Relaxed surfaces of ThHS (I4/mmm)

Miller indices refer to the conventional cell with roughly a = 3.9 Å, c = 13.2 Å. A slab's termination, or an adsorbate's site, needn't be the most stable one. Unless it was free, the lattice is the bulk crystal's, which may come from another functional.

A (001) slab (4 H, 4 S and 4 Th atoms, net moment 2 μB), relaxed in r2SCAN with the first 6 atoms held:
12
Lattice="3.8866 0 0 0 3.8866 0 0 0 27.9229" pbc="T T F"
S 0 0 6.52
Th 1.943 1.943 7.374
H 1.943 0 9.069
H 0 1.943 9.069
Th 1.943 1.943 10.784
S 0 0 11.579
S 1.943 1.943 13.829
Th 0 0 14.62
H 1.943 0 16.331
H 0 1.943 16.331
Th 0 0 18.029
S 1.943 1.943 18.885

A (001) slab with O added as an adsorbate (16 H, 1 O, 16 S and 16 Th atoms, net moment 7 μB), relaxed in r2SCAN with the first 24 atoms held:
49
Lattice="7.7733 0 0 0 7.7733 0 0 0 27.9229" pbc="T T F"
S 0 0 6.52
S 3.887 0 6.52
S 0 3.887 6.52
S 3.887 3.887 6.52
Th 1.943 1.943 7.374
Th 5.83 1.943 7.374
Th 1.943 5.83 7.374
Th 5.83 5.83 7.374
H 1.943 0 9.069
H 5.83 0 9.069
H 0 1.943 9.069
H 3.887 1.943 9.069
H 1.943 3.887 9.069
H 5.83 3.887 9.069
H 0 5.83 9.069
H 3.887 5.83 9.069
Th 1.943 1.943 10.784
Th 5.83 1.943 10.784
Th 1.943 5.83 10.784
Th 5.83 5.83 10.784
S 0 0 11.579
S 3.887 0 11.579
S 0 3.887 11.579
S 3.887 3.887 11.579
S 1.923 1.923 13.813
S 5.853 1.923 13.813
S 1.923 5.853 13.813
S 5.852 5.852 13.812
Th 3.888 0.001 14.571
Th 0.001 3.888 14.571
Th 3.887 3.887 14.621
Th 0.001 0.001 14.796
H 2.123 0.001 16.146
H 5.651 0 16.146
H 0.001 2.123 16.146
H 0 5.651 16.146
H 3.887 1.953 16.317
H 1.953 3.887 16.317
H 5.822 3.887 16.318
H 3.887 5.822 16.318
Th 3.886 0 17.925
Th 0 3.886 17.925
Th 3.886 3.886 18.039
S 1.964 1.964 18.875
S 5.808 1.965 18.874
S 1.965 5.808 18.874
S 5.807 5.807 18.874
Th -0.001 -0.001 19.834
O 0.001 0.001 21.69

A (001) slab (16 H, 16 S and 16 Th atoms, net moment 7.9 μB), relaxed in r2SCAN with the first 24 atoms held:
48
Lattice="7.7733 0 0 0 7.7733 0 0 0 27.9229" pbc="T T F"
S 0 0 6.52
S 3.887 0 6.52
S 0 3.887 6.52
S 3.887 3.887 6.52
Th 1.943 1.943 7.374
Th 5.83 1.943 7.374
Th 1.943 5.83 7.374
Th 5.83 5.83 7.374
H 1.943 0 9.069
H 5.83 0 9.069
H 0 1.943 9.069
H 3.887 1.943 9.069
H 1.943 3.887 9.069
H 5.83 3.887 9.069
H 0 5.83 9.069
H 3.887 5.83 9.069
Th 1.943 1.943 10.784
Th 5.83 1.943 10.784
Th 1.943 5.83 10.784
Th 5.83 5.83 10.784
S 0 0 11.579
S 3.887 0 11.579
S 0 3.887 11.579
S 3.887 3.887 11.579
S 1.944 1.944 13.832
S 5.831 1.944 13.832
S 1.944 5.831 13.832
S 5.831 5.831 13.832
Th 0.001 0.001 14.624
Th 3.887 0.001 14.624
Th 0.001 3.887 14.624
Th 3.887 3.887 14.624
H 1.946 0.002 16.333
H 5.832 0.002 16.333
H 0.002 1.946 16.333
H 3.889 1.946 16.333
H 1.946 3.889 16.333
H 5.833 3.889 16.333
H 0.002 5.832 16.333
H 3.889 5.833 16.333
Th 0.004 0.004 18.037
Th 3.89 0.004 18.035
Th 0.004 3.89 18.035
Th 3.89 3.89 18.036
S 1.947 1.947 18.887
S 5.833 1.947 18.887
S 1.947 5.833 18.887
S 5.833 5.833 18.888
